Relaxed structures from a DFT study of the fcc Ir(111) / Si-terminated fluorite CoSi2(111) junction

They can include metastable forms and reference structures, such as a clean host or a free molecule. Learned potentials proposed many of the starting structures, and made any amorphous part.

The stack (Co28Ir65Si56), relaxed in r2SCAN under constraints:
149
Lattice="9.8736 0 0 -4.9368 8.5508 0 0 0 35" pbc="T T F"
Ir 5.696 0.219 6.5
Ir 3.038 0.877 6.5
Ir 0.38 1.535 6.5
Ir 7.595 2.193 6.5
Ir 4.937 2.85 6.5
Ir 2.279 3.508 6.5
Ir -0.38 4.166 6.5
Ir 6.836 4.824 6.5
Ir 4.177 5.481 6.5
Ir 1.519 6.139 6.5
Ir -1.139 6.797 6.5
Ir -3.798 7.455 6.5
Ir 3.418 8.112 6.5
Ir 1.519 0.439 8.712
Ir 8.734 1.096 8.712
Ir 6.076 1.754 8.712
Ir 3.418 2.412 8.712
Ir 0.76 3.07 8.712
Ir -1.899 3.727 8.712
Ir 5.317 4.385 8.712
Ir 2.658 5.043 8.712
Ir 0 5.701 8.712
Ir -2.658 6.358 8.712
Ir 4.557 7.016 8.712
Ir 1.899 7.674 8.712
Ir -0.76 8.332 8.712
Ir 9.865 0.005 10.892
Ir 7.207 0.661 10.915
Ir 4.557 1.309 10.915
Ir 1.897 1.975 10.909
Ir -0.759 2.632 10.91
Ir 6.459 3.276 10.895
Ir 3.797 3.938 10.893
Ir 1.139 4.602 10.911
Ir -1.511 5.267 10.892
Ir 5.696 5.92 10.872
Ir 3.025 6.581 10.895
Ir 0.386 7.24 10.915
Ir -2.269 7.903 10.895
Ir 6.848 4.8 13.042
Ir 4.151 5.484 13.042
Ir -3.783 7.478 13.042
Ir 0.373 1.56 13.104
Ir 4.955 2.829 13.132
Ir 2.261 3.489 13.104
Ir -0.355 4.16 13.104
Ir -1.129 6.823 13.131
Ir 3.39 8.109 13.132
Ir 5.697 0.22 13.191
Ir 3.04 0.892 13.157
Ir 7.607 2.184 13.157
Ir 1.504 6.134 13.157
Ir 5.338 4.448 15.23
Ir -2.723 6.348 15.23
Ir 4.599 6.967 15.23
Ir 1.444 0.457 15.27
Ir -1.846 3.786 15.271
Ir 2.681 4.969 15.269
Ir -0.039 5.671 15.349
Ir 8.78 1.078 15.35
Ir 3.411 2.462 15.35
Ir 6.099 1.82 15.493
Ir 1.943 7.622 15.493
Ir -0.827 8.321 15.492
Ir 0.758 3.071 16.401
Si 2.415 1.327 17.215
Si 8.295 2.508 17.214
Si 1.441 5.376 17.214
Si 5.696 0.22 17.282
Si 5.002 3.661 17.326
Si -1.877 6.448 17.327
Si 4.088 7.65 17.326
Co 5.696 5.92 17.608
Co 0.136 1.013 17.809
Co 2.852 3.558 17.81
Co -0.71 4.638 17.81
Co 6.362 2.196 18.208
Co 2.138 7.206 18.208
Co -1.284 8.358 18.207
Si 0.76 3.07 18.807
Si 7.081 4.317 18.776
Si 3.614 5.523 18.777
Si -3.481 7.922 18.776
Si 7.865 0.661 18.909
Si 4.23 1.877 18.909
Si 0.058 6.672 18.909
Si 5.697 5.919 20.206
Si 0.082 1.028 20.252
Si 2.867 3.502 20.252
Si -0.667 4.678 20.252
Si 6.398 2.256 20.438
Si 2.174 7.145 20.438
Si -1.353 8.359 20.438
Co 0.761 3.069 21.037
Co 7.862 0.643 21.144
Co 4.249 1.882 21.144
Co 7.107 4.334 21.056
Co 3.621 5.493 21.056
Co 0.046 6.684 21.144
Co -3.506 7.931 21.056
Si 5.699 0.22 21.908
Si 2.132 1.427 21.898
Si -1.345 2.705 21.899
Si 5.012 3.902 21.912
Si 1.501 5.077 21.899
Si -2.083 6.333 21.912
Si 4.295 7.524 21.912
Si 7.816 0.627 23.415
Si 4.29 1.848 23.415
Si 0.764 3.07 23.415
Si 7.111 4.291 23.415
Si 3.585 5.513 23.415
Si 0.058 6.734 23.415
Si -3.468 7.956 23.415
Co 5.7 0.219 24.198
Co 2.174 1.441 24.198
Co -1.352 2.663 24.198
Co 4.995 3.884 24.198
Co 1.469 5.106 24.198
Co -2.057 6.327 24.198
Co 4.29 7.549 24.198
Si 0.058 1.034 24.982
Si 6.406 2.255 24.982
Si 2.879 3.477 24.982
Si -0.647 4.698 24.982
Si 5.7 5.92 24.982
Si 2.174 7.142 24.982
Si -1.352 8.363 24.982
Si 5.7 0.219 26.501
Si 2.174 1.441 26.501
Si -1.352 2.663 26.501
Si 4.995 3.884 26.501
Si 1.469 5.106 26.501
Si -2.057 6.327 26.501
Si 4.29 7.549 26.501
Co 0.058 1.034 27.284
Co 6.406 2.255 27.284
Co 2.879 3.477 27.284
Co -0.647 4.698 27.284
Co 5.7 5.92 27.284
Co 2.174 7.142 27.284
Co -1.352 8.363 27.284
Si 7.816 0.627 28.068
Si 4.29 1.848 28.068
Si 0.764 3.07 28.068
Si 7.111 4.291 28.068
Si 3.585 5.513 28.068
Si 0.058 6.734 28.068
Si -3.468 7.956 28.068

The stack (Co28Ir65Si56), relaxed in r2SCAN under constraints:
149
Lattice="9.8736 0 0 -4.9368 8.5508 0 0 0 35" pbc="T T F"
Ir 5.696 0.219 6.5
Ir 3.038 0.877 6.5
Ir 0.38 1.535 6.5
Ir 7.595 2.193 6.5
Ir 4.937 2.85 6.5
Ir 2.279 3.508 6.5
Ir -0.38 4.166 6.5
Ir 6.836 4.824 6.5
Ir 4.177 5.481 6.5
Ir 1.519 6.139 6.5
Ir -1.139 6.797 6.5
Ir -3.798 7.455 6.5
Ir 3.418 8.112 6.5
Ir 1.519 0.439 8.712
Ir 8.734 1.096 8.712
Ir 6.076 1.754 8.712
Ir 3.418 2.412 8.712
Ir 0.76 3.07 8.712
Ir -1.899 3.727 8.712
Ir 5.317 4.385 8.712
Ir 2.658 5.043 8.712
Ir 0 5.701 8.712
Ir -2.658 6.358 8.712
Ir 4.557 7.016 8.712
Ir 1.899 7.674 8.712
Ir -0.76 8.332 8.712
Ir 0 0 10.871
Ir 7.202 0.661 10.895
Ir 4.563 1.32 10.915
Ir 1.908 1.983 10.895
Ir -0.768 2.636 10.892
Ir 6.448 3.292 10.915
Ir 3.797 3.94 10.915
Ir 1.137 4.606 10.909
Ir -1.518 5.263 10.91
Ir 5.7 5.908 10.895
Ir 3.037 6.57 10.892
Ir 0.379 7.233 10.911
Ir -2.271 7.898 10.892
Ir 0.394 1.559 13.04
Ir -3.785 7.431 13.04
Ir 3.392 8.115 13.04
Ir 3.048 0.904 13.13
Ir 7.567 2.189 13.131
Ir -0.387 4.191 13.103
Ir 4.196 5.46 13.131
Ir 1.502 6.121 13.104
Ir -1.114 6.792 13.104
Ir 5.682 0.215 13.157
Ir 4.938 2.852 13.191
Ir 2.281 3.523 13.157
Ir 6.848 4.816 13.157
Ir 1.455 0.429 15.23
Ir 8.777 1.048 15.23
Ir 4.579 7.08 15.23
Ir 0.684 3.088 15.27
Ir -2.605 6.417 15.271
Ir 1.922 7.601 15.27
Ir -1.853 3.71 15.351
Ir 2.652 5.094 15.351
Ir -0.798 8.303 15.35
Ir 6.12 1.703 15.494
Ir 3.35 2.402 15.493
Ir 5.34 4.452 15.493
Ir 0 5.703 16.402
Si 1.657 3.959 17.216
Si -2.336 5.14 17.216
Si 0.683 8.009 17.216
Si 2.304 0.531 17.327
Si 8.267 1.732 17.328
Si 4.938 2.853 17.284
Si 4.244 6.295 17.328
Co 0.001 0.002 17.608
Co -0.622 3.646 17.81
Co 2.094 6.191 17.811
Co -1.468 7.272 17.811
Co 6.317 1.289 18.209
Co 2.895 2.441 18.209
Co 5.604 4.829 18.209
Si 0.699 2.004 18.778
Si 0.002 5.703 18.809
Si -3.55 6.95 18.778
Si 2.857 8.155 18.779
Si 4.237 0.754 18.911
Si 7.107 3.294 18.911
Si 3.472 4.51 18.911
Si 0.003 0.001 20.208
Si -0.676 3.661 20.254
Si 2.109 6.135 20.253
Si -1.425 7.311 20.253
Si 6.353 1.227 20.44
Si 2.826 2.441 20.44
Si 5.64 4.889 20.44
Co 0.003 5.702 21.04
Co 4.226 0.766 21.146
Co 0.673 2.013 21.058
Co 7.104 3.276 21.146
Co 3.491 4.515 21.146
Co -3.525 6.967 21.058
Co 2.863 8.126 21.058
Si 2.097 0.415 21.914
Si 8.475 1.606 21.914
Si 4.941 2.853 21.91
Si 1.374 4.06 21.9
Si -2.103 5.338 21.901
Si 4.254 6.535 21.914
Si 0.743 7.71 21.901
Si 4.238 0.817 23.417
Si 0.711 2.038 23.417
Si 7.059 3.26 23.417
Si 3.532 4.481 23.417
Si 0.006 5.703 23.417
Si -3.52 6.924 23.417
Si 2.827 8.146 23.417
Co 2.122 0.409 24.2
Co 8.469 1.631 24.2
Co 4.943 2.852 24.2
Co 1.417 4.074 24.2
Co -2.11 5.296 24.2
Co 4.238 6.517 24.2
Co 0.711 7.739 24.2
Si 0.006 0.002 24.984
Si 6.353 1.224 24.984
Si 2.827 2.445 24.984
Si -0.699 3.667 24.984
Si 5.648 4.888 24.984
Si 2.122 6.11 24.984
Si -1.405 7.331 24.984
Si 2.122 0.409 26.503
Si 8.469 1.631 26.503
Si 4.943 2.852 26.503
Si 1.417 4.074 26.503
Si -2.11 5.296 26.503
Si 4.238 6.517 26.503
Si 0.711 7.739 26.503
Co 0.006 0.002 27.286
Co 6.353 1.224 27.286
Co 2.827 2.445 27.286
Co -0.699 3.667 27.286
Co 5.648 4.888 27.286
Co 2.122 6.11 27.286
Co -1.405 7.331 27.286
Si 4.238 0.817 28.07
Si 0.711 2.038 28.07
Si 7.059 3.26 28.07
Si 3.532 4.481 28.07
Si 0.006 5.703 28.07
Si -3.52 6.924 28.07
Si 2.827 8.146 28.07

The stack (Co28Ir65Si56), relaxed in r2SCAN under constraints:
149
Lattice="9.8736 0 0 -4.9368 8.5508 0 0 0 35" pbc="T T F"
Ir 5.696 0.219 6.5
Ir 3.038 0.877 6.5
Ir 0.38 1.535 6.5
Ir 7.595 2.193 6.5
Ir 4.937 2.85 6.5
Ir 2.279 3.508 6.5
Ir -0.38 4.166 6.5
Ir 6.836 4.824 6.5
Ir 4.177 5.481 6.5
Ir 1.519 6.139 6.5
Ir -1.139 6.797 6.5
Ir -3.798 7.455 6.5
Ir 3.418 8.112 6.5
Ir 1.519 0.439 8.712
Ir 8.734 1.096 8.712
Ir 6.076 1.754 8.712
Ir 3.418 2.412 8.712
Ir 0.76 3.07 8.712
Ir -1.899 3.727 8.712
Ir 5.317 4.385 8.712
Ir 2.658 5.043 8.712
Ir 0 5.701 8.712
Ir -2.658 6.358 8.712
Ir 4.557 7.016 8.712
Ir 1.899 7.674 8.712
Ir -0.76 8.332 8.712
Ir 0.008 0.01 10.91
Ir 7.21 0.677 10.9
Ir 4.552 1.327 10.92
Ir 1.901 1.962 10.91
Ir -0.767 2.623 10.92
Ir 6.454 3.289 10.91
Ir 3.815 3.941 10.9
Ir 1.137 4.586 10.871
Ir -1.533 5.248 10.9
Ir 5.707 5.919 10.92
Ir 3.054 6.586 10.871
Ir 0.365 7.247 10.871
Ir -2.291 7.897 10.909
Ir 1.519 6.14 12.991
Ir 5.684 0.226 13.119
Ir 3.031 0.877 13.138
Ir 0.385 1.529 13.138
Ir 2.298 3.522 13.06
Ir -0.378 4.154 13.119
Ir 4.189 5.49 13.12
Ir -1.138 6.775 13.058
Ir -3.794 7.463 13.138
Ir 3.397 8.123 13.058
Ir 7.58 2.198 13.183
Ir 4.949 2.864 13.183
Ir 6.84 4.809 13.182
Ir 2.621 5.086 15.225
Ir 0.054 5.714 15.224
Ir 1.883 7.623 15.225
Ir 0.807 3.074 15.282
Ir 4.531 7.058 15.282
Ir -0.78 8.29 15.282
Ir 8.715 1.06 15.359
Ir 3.395 2.45 15.359
Ir -2.615 6.361 15.358
Ir 6.055 1.712 15.499
Ir -1.849 3.732 15.499
Ir 5.289 4.428 15.501
Ir 1.52 0.439 15.565
Si 3.879 1.005 17.223
Si -0.148 2.199 17.225
Si 5.766 6.665 17.223
Si 6.457 3.29 17.322
Si 3.083 4.357 17.322
Si -0.807 5.679 17.323
Si 2.281 8.384 17.324
Co 1.518 6.139 17.625
Co 2.097 2.37 17.695
Co -2.037 7.527 17.693
Co 4.495 8.525 17.697
Co 5.83 1.287 18.201
Co -1.369 3.749 18.2
Co 5.034 4.834 18.201
Si 0.831 4.119 18.742
Si 3.613 6.554 18.743
Si 0.112 7.747 18.742
Si 1.518 0.44 18.815
Si 7.935 1.669 18.898
Si 4.313 2.82 18.898
Si -2.753 5.38 18.898
Si 9.301 0.015 20.226
Si 2.197 2.464 20.226
Si 1.518 6.141 20.183
Si -2.005 7.392 20.225
Si 5.762 1.252 20.431
Si -1.307 3.709 20.431
Si 5.037 4.91 20.431
Co 1.518 0.44 21.047
Co 0.858 4.121 21.024
Co 3.596 6.58 21.024
Co 0.097 7.722 21.024
Co 7.912 1.626 21.127
Co 4.285 2.86 21.127
Co -2.707 5.385 21.127
Si 3.624 0.799 21.891
Si 0.152 2.086 21.89
Si 6.454 3.29 21.892
Si 2.924 4.545 21.895
Si -0.569 5.72 21.895
Si 5.709 6.986 21.89
Si 2.194 8.156 21.895
Si 1.516 0.44 23.399
Si 7.863 1.661 23.399
Si 4.337 2.883 23.399
Si 0.81 4.104 23.399
Si -2.716 5.326 23.399
Si 3.631 6.548 23.399
Si 0.105 7.769 23.399
Co 3.631 0.847 24.183
Co 0.105 2.069 24.183
Co 6.452 3.29 24.183
Co 2.926 4.512 24.183
Co -0.6 5.733 24.183
Co 5.747 6.955 24.183
Co 2.221 8.176 24.183
Si 9.274 0.033 24.966
Si 5.747 1.254 24.966
Si 2.221 2.476 24.966
Si -1.305 3.697 24.966
Si 5.042 4.919 24.966
Si 1.516 6.14 24.966
Si -2.011 7.362 24.966
Si 3.631 0.847 26.485
Si 0.105 2.069 26.485
Si 6.452 3.29 26.485
Si 2.926 4.512 26.485
Si -0.6 5.733 26.485
Si 5.747 6.955 26.485
Si 2.221 8.176 26.485
Co 9.274 0.033 27.269
Co 5.747 1.254 27.269
Co 2.221 2.476 27.269
Co -1.305 3.697 27.269
Co 5.042 4.919 27.269
Co 1.516 6.14 27.269
Co -2.011 7.362 27.269
Si 1.516 0.44 28.052
Si 7.863 1.661 28.052
Si 4.337 2.883 28.052
Si 0.81 4.104 28.052
Si -2.716 5.326 28.052
Si 3.631 6.548 28.052
Si 0.105 7.769 28.052

The stack (Co28Ir65Si56), relaxed in r2SCAN under constraints:
149
Lattice="9.8736 0 0 -4.9368 8.5508 0 0 0 35" pbc="T T F"
Ir 5.696 0.219 6.5
Ir 3.038 0.877 6.5
Ir 0.38 1.535 6.5
Ir 7.595 2.193 6.5
Ir 4.937 2.85 6.5
Ir 2.279 3.508 6.5
Ir -0.38 4.166 6.5
Ir 6.836 4.824 6.5
Ir 4.177 5.481 6.5
Ir 1.519 6.139 6.5
Ir -1.139 6.797 6.5
Ir -3.798 7.455 6.5
Ir 3.418 8.112 6.5
Ir 1.519 0.439 8.712
Ir 8.734 1.096 8.712
Ir 6.076 1.754 8.712
Ir 3.418 2.412 8.712
Ir 0.76 3.07 8.712
Ir -1.899 3.727 8.712
Ir 5.317 4.385 8.712
Ir 2.658 5.043 8.712
Ir 0 5.701 8.712
Ir -2.658 6.358 8.712
Ir 4.557 7.016 8.712
Ir 1.899 7.674 8.712
Ir -0.76 8.332 8.712
Ir 7.211 0.661 10.911
Ir 4.572 1.32 10.902
Ir 1.9 1.983 10.881
Ir -0.771 2.643 10.902
Ir 6.455 3.289 10.91
Ir 3.801 3.95 10.911
Ir 1.139 4.611 10.913
Ir -1.52 5.257 10.911
Ir 5.691 5.905 10.902
Ir 3.032 6.575 10.913
Ir 0.385 7.232 10.913
Ir -2.271 7.887 10.88
Ir 4.927 8.548 10.88
Ir 3.052 0.893 13.051
Ir 0.36 1.54 13.052
Ir 2.299 3.526 13.097
Ir 1.52 6.139 13.117
Ir -1.134 6.772 13.095
Ir -3.791 7.437 13.05
Ir 3.394 8.122 13.096
Ir 5.692 0.238 13.157
Ir 7.577 2.202 13.159
Ir 4.955 2.864 13.16
Ir -0.392 4.154 13.157
Ir 6.839 4.804 13.159
Ir 4.195 5.479 13.157
Ir 1.52 0.44 15.176
Ir 8.766 1.069 15.295
Ir 3.377 2.402 15.294
Ir 0.827 3.031 15.28
Ir -2.647 6.403 15.292
Ir 4.559 7.096 15.278
Ir -0.827 8.296 15.277
Ir 2.64 5.079 15.361
Ir 0.04 5.702 15.36
Ir 1.879 7.642 15.361
Ir 6.04 1.724 15.49
Ir -1.853 3.715 15.49
Ir 5.307 4.436 15.487
Si 7.78 1.811 17.276
Si 4.508 2.897 17.276
Si 0.683 4.128 17.3
Si -2.79 5.186 17.277
Si 3.682 6.44 17.305
Si 0.191 7.887 17.301
Si 1.52 0.45 17.441
Co 1.517 6.148 17.664
Co 9.251 0.031 17.868
Co 2.233 2.515 17.864
Co -1.982 7.35 17.862
Co 5.778 1.28 18.165
Co -1.327 3.718 18.164
Co 5.047 4.901 18.161
Si 3.631 0.87 18.801
Si 0.102 2.066 18.802
Si 2.891 4.511 18.773
Si -0.585 5.78 18.775
Si 5.769 6.962 18.802
Si 2.255 8.156 18.774
Si 6.456 3.301 18.95
Si 1.521 6.15 20.197
Si 9.281 0.034 20.255
Si 2.219 2.488 20.253
Si -1.998 7.377 20.252
Si 5.758 1.267 20.405
Si -1.303 3.711 20.404
Si 5.047 4.924 20.402
Co 3.613 0.857 21.071
Co 0.125 2.057 21.072
Co 2.889 4.532 21.055
Co -0.563 5.776 21.056
Co 5.768 6.987 21.072
Co 2.241 8.143 21.056
Co 6.458 3.302 21.176
Si 1.524 0.45 21.883
Si 7.886 1.636 21.881
Si 4.305 2.898 21.881
Si 0.802 4.109 21.882
Si -2.684 5.368 21.881
Si 3.653 6.547 21.882
Si 0.116 7.795 21.883
Si 3.641 0.858 23.397
Si 0.115 2.079 23.397
Si 6.462 3.301 23.397
Si 2.936 4.522 23.397
Si -0.59 5.744 23.397
Si 5.757 6.965 23.397
Si 2.231 8.187 23.397
Co 1.526 0.451 24.18
Co 7.873 1.672 24.18
Co 4.347 2.894 24.18
Co 0.82 4.115 24.18
Co -2.706 5.337 24.18
Co 3.641 6.558 24.18
Co 0.115 7.78 24.18
Si 9.283 0.043 24.963
Si 5.757 1.265 24.963
Si 2.231 2.486 24.963
Si -1.295 3.708 24.963
Si 5.052 4.93 24.963
Si 1.526 6.151 24.963
Si -2.001 7.373 24.963
Si 1.526 0.451 26.483
Si 7.873 1.672 26.483
Si 4.347 2.894 26.483
Si 0.82 4.115 26.483
Si -2.706 5.337 26.483
Si 3.641 6.558 26.483
Si 0.115 7.78 26.483
Co 9.283 0.043 27.266
Co 5.757 1.265 27.266
Co 2.231 2.486 27.266
Co -1.295 3.708 27.266
Co 5.052 4.93 27.266
Co 1.526 6.151 27.266
Co -2.001 7.373 27.266
Si 3.641 0.858 28.049
Si 0.115 2.079 28.049
Si 6.462 3.301 28.049
Si 2.936 4.522 28.049
Si -0.59 5.744 28.049
Si 5.757 6.965 28.049
Si 2.231 8.187 28.049

The stack (Co28Ir63Si56), relaxed in r2SCAN under constraints:
147
Lattice="9.8736 0 0 -4.9368 8.5508 0 0 0 35" pbc="T T F"
Ir 5.696 0.219 6.5
Ir 3.038 0.877 6.5
Ir 0.38 1.535 6.5
Ir 7.595 2.193 6.5
Ir 4.937 2.85 6.5
Ir 2.279 3.508 6.5
Ir -0.38 4.166 6.5
Ir 6.836 4.824 6.5
Ir 4.177 5.481 6.5
Ir 1.519 6.139 6.5
Ir -1.139 6.797 6.5
Ir -3.798 7.455 6.5
Ir 3.418 8.112 6.5
Ir 1.519 0.439 8.712
Ir 8.734 1.096 8.712
Ir 6.076 1.754 8.712
Ir 3.418 2.412 8.712
Ir 0.76 3.07 8.712
Ir -1.899 3.727 8.712
Ir 5.317 4.385 8.712
Ir 2.658 5.043 8.712
Ir 0 5.701 8.712
Ir -2.658 6.358 8.712
Ir 4.557 7.016 8.712
Ir 1.899 7.674 8.712
Ir -0.76 8.332 8.712
Ir -0.001 0.004 10.921
Ir 7.219 0.663 10.879
Ir 4.567 1.313 10.889
Ir 1.895 1.972 10.923
Ir -0.756 2.631 10.922
Ir 6.453 3.296 10.896
Ir 3.805 3.945 10.896
Ir 1.142 4.6 10.88
Ir -1.521 5.273 10.889
Ir 5.692 5.914 10.894
Ir 3.029 6.57 10.889
Ir 0.379 7.236 10.866
Ir -2.284 7.894 10.879
Ir 5.749 0.177 13.11
Ir 3.033 0.883 13.08
Ir 7.619 2.187 13.085
Ir 4.941 2.855 13.11
Ir 2.263 3.489 13.087
Ir -0.382 4.158 13.08
Ir 6.832 4.82 13.11
Ir 4.179 5.474 13.107
Ir 1.46 6.116 13.112
Ir -1.128 6.864 13.112
Ir -3.804 7.479 13.082
Ir 3.428 8.114 13.078
Ir 0.382 1.535 13.179
Ir 7.571 0.761 15.309
Ir 4.707 1.303 15.254
Ir 1.061 4.269 15.307
Ir -1.58 5.392 15.255
Ir 5.594 5.988 15.347
Ir 2.967 6.461 15.254
Ir -2.532 8.127 15.307
Ir 6.582 3.336 15.368
Ir 3.777 3.811 15.364
Ir 0.387 7.233 15.419
Ir 0.395 1.542 16.113
Si 2.679 1.846 16.323
Si -1.04 3.347 16.302
Si 4.488 7.944 16.286
Si 5.999 0.6 17.119
Si 1.718 5.704 17.125
Si -1.604 6.855 17.127
Si 5.329 4.392 17.185
Co 4.438 2.371 17.716
Co -2.345 4.614 17.722
Co 4.034 6.183 17.714
Co 8.167 1.17 17.782
Co 1.133 3.542 17.778
Co -3.194 8.439 17.779
Co 0.388 7.239 18.061
Si 6.682 2.684 18.631
Si 3.185 4.07 18.627
Si 6.128 6.398 18.634
Si 3.841 0.334 18.667
Si 0.394 1.538 18.696
Si -0.291 5.132 18.672
Si 2.553 7.698 18.673
Si 8.161 1.14 20.12
Si 4.58 2.363 20.084
Si 1.104 3.558 20.118
Si -2.416 4.746 20.089
Si 3.952 6.049 20.086
Si -3.151 8.46 20.119
Si 0.392 7.236 20.267
Co 3.891 0.34 20.932
Co 0.393 1.537 20.949
Co 6.702 2.739 20.894
Co 3.218 4.02 20.89
Co -0.322 5.165 20.935
Co 6.067 6.397 20.894
Co 2.542 7.653 20.936
Si 6.023 0.719 21.715
Si 2.504 1.984 21.709
Si -1.054 3.142 21.71
Si 5.327 4.385 21.705
Si 1.803 5.614 21.715
Si -1.72 6.824 21.715
Si 4.659 8.033 21.709
Si 3.916 0.313 23.23
Si 0.39 1.534 23.23
Si 6.737 2.756 23.23
Si 3.211 3.977 23.23
Si -0.316 5.199 23.23
Si 6.032 6.421 23.23
Si 2.505 7.642 23.23
Co 6.032 0.72 24.013
Co 2.505 1.942 24.013
Co -1.021 3.163 24.013
Co 5.327 4.385 24.013
Co 1.8 5.606 24.013
Co -1.726 6.828 24.013
Co 4.621 8.049 24.013
Si 8.148 1.127 24.797
Si 4.621 2.349 24.797
Si 1.095 3.57 24.797
Si -2.431 4.792 24.797
Si 3.916 6.013 24.797
Si 0.39 7.235 24.797
Si -3.137 8.457 24.797
Si 6.032 0.72 26.316
Si 2.505 1.942 26.316
Si -1.021 3.163 26.316
Si 5.327 4.385 26.316
Si 1.8 5.606 26.316
Si -1.726 6.828 26.316
Si 4.621 8.049 26.316
Co 8.148 1.127 27.099
Co 4.621 2.349 27.099
Co 1.095 3.57 27.099
Co -2.431 4.792 27.099
Co 3.916 6.013 27.099
Co 0.39 7.235 27.099
Co -3.137 8.457 27.099
Si 3.916 0.313 27.883
Si 0.39 1.534 27.883
Si 6.737 2.756 27.883
Si 3.211 3.977 27.883
Si -0.316 5.199 27.883
Si 6.032 6.421 27.883
Si 2.505 7.642 27.883

The stack (Co28Ir64Si56), relaxed in r2SCAN under constraints:
148
Lattice="9.8736 0 0 -4.9368 8.5508 0 0 0 35" pbc="T T F"
Ir 5.696 0.219 6.5
Ir 3.038 0.877 6.5
Ir 0.38 1.535 6.5
Ir 7.595 2.193 6.5
Ir 4.937 2.85 6.5
Ir 2.279 3.508 6.5
Ir -0.38 4.166 6.5
Ir 6.836 4.824 6.5
Ir 4.177 5.481 6.5
Ir 1.519 6.139 6.5
Ir -1.139 6.797 6.5
Ir -3.798 7.455 6.5
Ir 3.418 8.112 6.5
Ir 1.519 0.439 8.712
Ir 8.734 1.096 8.712
Ir 6.076 1.754 8.712
Ir 3.418 2.412 8.712
Ir 0.76 3.07 8.712
Ir -1.899 3.727 8.712
Ir 5.317 4.385 8.712
Ir 2.658 5.043 8.712
Ir 0 5.701 8.712
Ir -2.658 6.358 8.712
Ir 4.557 7.016 8.712
Ir 1.899 7.674 8.712
Ir -0.76 8.332 8.712
Ir 7.21 0.663 10.918
Ir 4.563 1.318 10.919
Ir 1.904 1.961 10.891
Ir -0.762 2.621 10.889
Ir 6.454 3.282 10.92
Ir 3.808 3.95 10.89
Ir 1.14 4.604 10.87
Ir -1.533 5.264 10.891
Ir 5.702 5.922 10.91
Ir 3.046 6.589 10.891
Ir 0.371 7.243 10.89
Ir -2.284 7.898 10.91
Ir 4.935 8.546 10.91
Ir 2.295 3.484 13.033
Ir -0.41 4.165 13.032
Ir 1.532 6.167 13.033
Ir 5.691 0.248 13.139
Ir 0.397 1.514 13.121
Ir 7.573 2.174 13.139
Ir 4.964 2.842 13.139
Ir 4.188 5.507 13.119
Ir -1.166 6.794 13.12
Ir 3.055 0.873 13.169
Ir 6.821 4.813 13.169
Ir -3.797 7.456 13.172
Ir 3.415 8.131 13.168
Ir 0.783 3.134 15.2
Ir 2.595 5.034 15.2
Ir 0.043 5.651 15.2
Ir 3.465 2.462 15.286
Ir -1.881 3.664 15.286
Ir 1.834 7.692 15.286
Ir 1.537 0.496 15.446
Ir 8.721 1.134 15.354
Ir 5.294 4.356 15.354
Ir -2.619 6.318 15.443
Ir 4.501 7.005 15.445
Ir -0.72 8.328 15.354
Si 7.616 0.129 17.24
Si 3.902 1.236 17.24
Si 6.716 3.894 17.241
Si 0.452 2.345 17.289
Si 3.439 5.133 17.291
Si -0.467 6.329 17.291
Si -3.796 7.455 17.251
Co 1.141 4.604 17.562
Co 8.2 2.243 17.818
Co 4.594 3.345 17.816
Co 0.506 8.224 17.815
Co 1.851 0.89 18.126
Co -2.428 5.845 18.123
Co 4.004 7.073 18.125
Si 6.079 1.753 18.655
Si 2.52 2.996 18.737
Si -0.939 4.213 18.738
Si 1.845 6.602 18.737
Si 5.37 5.378 18.849
Si -1.643 7.877 18.85
Si -0.301 0.555 18.851
Si 8.179 2.178 20.205
Si 4.662 3.359 20.204
Si 1.143 4.604 20.165
Si 0.46 8.274 20.205
Si 1.849 0.94 20.37
Si -2.382 5.824 20.369
Si 3.963 7.047 20.37
Co 6.08 1.754 20.985
Co 2.549 3.016 21.016
Co -0.933 4.181 21.016
Co 1.817 6.614 21.015
Co -0.295 0.56 21.09
Co 5.366 5.38 21.089
Co -1.639 7.871 21.09
Si 7.456 0.114 21.837
Si 3.974 1.383 21.837
Si 6.816 3.765 21.837
Si 0.453 2.581 21.854
Si 3.244 5.016 21.853
Si -0.261 6.215 21.854
Si -3.792 7.454 21.851
Si -0.264 0.532 23.362
Si 6.084 1.754 23.362
Si 2.557 2.975 23.362
Si -0.969 4.197 23.362
Si 5.378 5.418 23.362
Si 1.852 6.64 23.362
Si -1.674 7.862 23.362
Co 7.494 0.125 24.145
Co 3.968 1.347 24.145
Co 0.441 2.568 24.145
Co 6.789 3.79 24.145
Co 3.262 5.011 24.145
Co -0.264 6.233 24.145
Co -3.79 7.454 24.145
Si 1.852 0.94 24.928
Si 8.199 2.161 24.928
Si 4.673 3.383 24.928
Si 1.147 4.604 24.928
Si -2.38 5.826 24.928
Si 3.968 7.047 24.928
Si 0.441 8.269 24.928
Si 7.494 0.125 26.448
Si 3.968 1.347 26.448
Si 0.441 2.568 26.448
Si 6.789 3.79 26.448
Si 3.262 5.011 26.448
Si -0.264 6.233 26.448
Si -3.79 7.454 26.448
Co 1.852 0.94 27.231
Co 8.199 2.161 27.231
Co 4.673 3.383 27.231
Co 1.147 4.604 27.231
Co -2.38 5.826 27.231
Co 3.968 7.047 27.231
Co 0.441 8.269 27.231
Si -0.264 0.532 28.014
Si 6.084 1.754 28.014
Si 2.557 2.975 28.014
Si -0.969 4.197 28.014
Si 5.378 5.418 28.014
Si 1.852 6.64 28.014
Si -1.674 7.862 28.014
